Relaxed structures: Pt(111) on In2O3(110) (bixbyite structure)

The metal film is strained to fit the substrate, and the learned potential PET-MAD placed it. DFT then relaxed the substrate's upper half and the film's two nearest planes, with the rest of the film rigid.

The substrate's slab alone (64 In and 96 O atoms), relaxed in r2SCAN+rVV10:
160
Lattice="5.8477 8.2699 0 -11.6955 8.2699 0 0 0 32.7672" pbc="T T F"
O -5.221 8.37 5.5
O 3.55 8.37 5.5
O -7.953 10.324 5.559
O 0.818 10.324 5.559
O -0.337 2.392 5.707
O -2.67 5.756 5.714
O -3.261 10.662 5.707
O -5.594 14.026 5.714
In -10.026 10.097 5.794
In -1.255 10.097 5.794
In -1.456 4.133 5.922
In -7.319 8.248 5.914
In 1.453 8.248 5.914
In -4.379 12.403 5.922
O -6.766 6.178 6.046
O 2.005 6.178 6.046
O -9.488 8.102 6.023
O -0.717 8.102 6.023
In -4.64 6.4 6.093
In 4.131 6.4 6.093
In -1.639 1.166 7.237
In -4.563 9.436 7.237
O -0.419 5.175 7.426
O -3.342 13.445 7.426
O 1.941 2.932 7.524
O -2.481 3.176 7.482
In -1.666 6.943 7.495
O -0.983 11.202 7.524
O -5.404 11.446 7.482
In -4.59 15.213 7.495
In -7.52 11.087 7.577
In 1.252 11.087 7.577
O -4.889 4.915 7.729
O -3.724 7.526 7.733
O 5.048 7.526 7.733
O -7.813 13.185 7.729
In -7.096 5.075 7.827
In 1.675 5.075 7.827
O -6.687 9.05 7.808
O 2.084 9.05 7.808
O -9.633 8.266 9.02
O -0.861 8.266 9.02
O -0.692 1.842 9.082
O -3.615 10.112 9.082
In -1.258 3.982 9.168
In -4.182 12.252 9.168
O -6.516 6.555 9.336
O 2.256 6.555 9.336
In 1.457 2.078 9.428
O -2.23 5.849 9.417
In -4.37 6.202 9.388
In -1.467 10.348 9.428
O -5.154 14.119 9.417
In -7.294 14.472 9.388
In -7.517 8.417 9.639
In 1.255 8.417 9.639
O 0.834 4.162 9.713
O -8.092 10.565 9.661
O 0.68 10.565 9.661
O -2.09 12.432 9.713
In -1.653 7.364 10.9
In -4.577 15.634 10.9
O -2.061 3.374 11.035
O -4.986 4.893 11.02
O -4.985 11.644 11.035
O -7.909 13.163 11.02
O -3.862 7.481 11.066
O 4.91 7.481 11.066
In -1.264 1.314 11.177
In -7.112 5.449 11.177
In 1.66 5.449 11.177
In -4.188 9.584 11.177
O -8.345 7.261 11.34
O 0.427 7.261 11.34
O -6.275 9.175 11.279
O 2.497 9.175 11.279
O -10.742 9.514 11.336
O -1.97 9.514 11.336
In -4.188 2.961 11.419
In -7.112 11.231 11.419
O 0.69 4.238 12.645
O -2.234 12.508 12.645
In -4.191 6.062 12.721
O -1.971 6.225 12.682
In -7.115 14.332 12.721
O -4.895 14.495 12.682
O -8.338 10.179 12.915
O 0.434 10.179 12.915
In -1.461 4.126 12.992
O -6.278 6.359 13.011
O 2.493 6.359 13.011
In -7.303 8.271 12.972
In 1.469 8.271 12.972
In -4.385 12.395 12.992
O -0.935 2.024 13.232
In 1.277 2.2 13.239
O -3.859 10.294 13.232
In -1.647 10.47 13.239
O -3.612 4.016 13.294
O -6.536 12.286 13.294
In 1.253 5.303 14.493
In -1.671 13.573 14.493
O -3.884 7.039 14.588
O 4.888 7.039 14.588
O -8.353 7.38 14.648
O 0.418 7.38 14.648
O -6.254 9.285 14.608
O 2.518 9.285 14.608
In -1.661 6.954 14.709
In -4.585 15.224 14.709
In -7.5 11.094 14.766
In 1.272 11.094 14.766
O 2.084 3.379 14.934
O -0.859 4.886 14.936
O -10.732 9.067 14.924
O -1.96 9.067 14.924
O -0.84 11.649 14.934
O -3.783 13.156 14.936
In -1.243 0.892 14.988
In -4.166 9.162 14.988
O -3.714 4.145 16.221
O -6.505 6.028 16.187
O 2.267 6.028 16.187
O -6.638 12.415 16.221
In -7.09 8.144 16.316
In 1.681 8.144 16.316
O -0.637 2.448 16.478
O -3.561 10.718 16.478
In -4.378 6.211 16.571
In 4.393 6.211 16.571
O -8.072 9.988 16.621
O 0.699 9.988 16.621
In -10.198 10.351 16.639
In -1.427 10.351 16.639
O -2.247 6.461 16.749
O -5.171 14.731 16.749
In -1.641 4.295 16.88
O -4.979 8.275 16.906
O 3.792 8.275 16.906
In -4.565 12.565 16.88
In -4.599 3.344 18.05
In -7.522 11.614 18.05
In -1.233 1.372 18.214
O 2.065 3.37 18.191
In -7.084 5.436 18.196
In 1.688 5.436 18.196
O -7.791 7.514 18.23
O 0.981 7.514 18.23
In -4.157 9.642 18.214
O -0.859 11.64 18.191
In -9.831 7.217 18.275
In -1.059 7.217 18.275
O -10.959 8.963 18.341
O -2.187 8.963 18.341
O -0.436 5.19 18.39
O -3.36 13.46 18.39
O -2.602 2.869 18.511
O -4.944 5.438 18.485
O 3.828 5.438 18.485
O -5.526 11.139 18.511

The strained film alone (80 Pt atoms), relaxed in r2SCAN+rVV10:
80
Lattice="5.8477 8.2699 0 -11.6955 8.2699 0 0 0 32.7672" pbc="T T F"
Pt -0.279 3.257 20.941
Pt 2.352 4.497 20.941
Pt -2.618 4.911 20.941
Pt 0.013 6.151 20.941
Pt -4.957 6.565 20.941
Pt 2.645 7.392 20.941
Pt -2.326 7.805 20.941
Pt -7.296 8.219 20.941
Pt 5.276 8.632 20.941
Pt 0.306 9.046 20.941
Pt -4.665 9.459 20.941
Pt -9.636 9.873 20.941
Pt 2.937 10.286 20.941
Pt -2.034 10.7 20.941
Pt -7.004 11.113 20.941
Pt 0.598 11.94 20.941
Pt -4.373 12.354 20.941
Pt -1.741 13.594 20.941
Pt -6.712 14.008 20.941
Pt -4.08 15.248 20.941
Pt -1.23 1.912 23.091
Pt 1.401 3.152 23.091
Pt -3.569 3.566 23.091
Pt -0.938 4.806 23.091
Pt -5.909 5.22 23.091
Pt 1.693 6.047 23.091
Pt -3.277 6.46 23.091
Pt -8.248 6.873 23.091
Pt 4.325 7.287 23.091
Pt -0.646 7.701 23.091
Pt -5.616 8.114 23.091
Pt -10.587 8.527 23.091
Pt 1.986 8.941 23.091
Pt -2.985 9.355 23.091
Pt -7.955 9.768 23.091
Pt -0.353 10.595 23.091
Pt -5.324 11.008 23.091
Pt -2.692 12.249 23.091
Pt -7.663 12.662 23.091
Pt -5.031 13.903 23.091
Pt 0.446 1.801 25.185
Pt -1.893 3.455 25.185
Pt 0.738 4.696 25.185
Pt -4.232 5.109 25.185
Pt 3.37 5.936 25.185
Pt -1.601 6.35 25.185
Pt -6.571 6.763 25.185
Pt 1.031 7.59 25.185
Pt -3.94 8.004 25.185
Pt -8.911 8.417 25.185
Pt 3.662 8.831 25.185
Pt -1.308 9.244 25.185
Pt -6.279 9.658 25.185
Pt 1.323 10.485 25.185
Pt -3.648 10.898 25.185
Pt -8.618 11.312 25.185
Pt -1.016 12.139 25.185
Pt -5.987 12.552 25.185
Pt -3.355 13.793 25.185
Pt -5.694 15.447 25.185
Pt -0.529 0.423 27.452
Pt -2.868 2.077 27.452
Pt -0.236 3.317 27.452
Pt -5.207 3.731 27.452
Pt 2.395 4.558 27.452
Pt -2.575 4.971 27.452
Pt -7.546 5.385 27.452
Pt 0.056 6.212 27.452
Pt -4.915 6.625 27.452
Pt -9.885 7.039 27.452
Pt 2.687 7.452 27.452
Pt -2.283 7.866 27.452
Pt -7.254 8.279 27.452
Pt 0.348 9.106 27.452
Pt -4.622 9.52 27.452
Pt -9.593 9.933 27.452
Pt -1.991 10.76 27.452
Pt -6.961 11.174 27.452
Pt -4.33 12.414 27.452
Pt -6.669 14.068 27.452
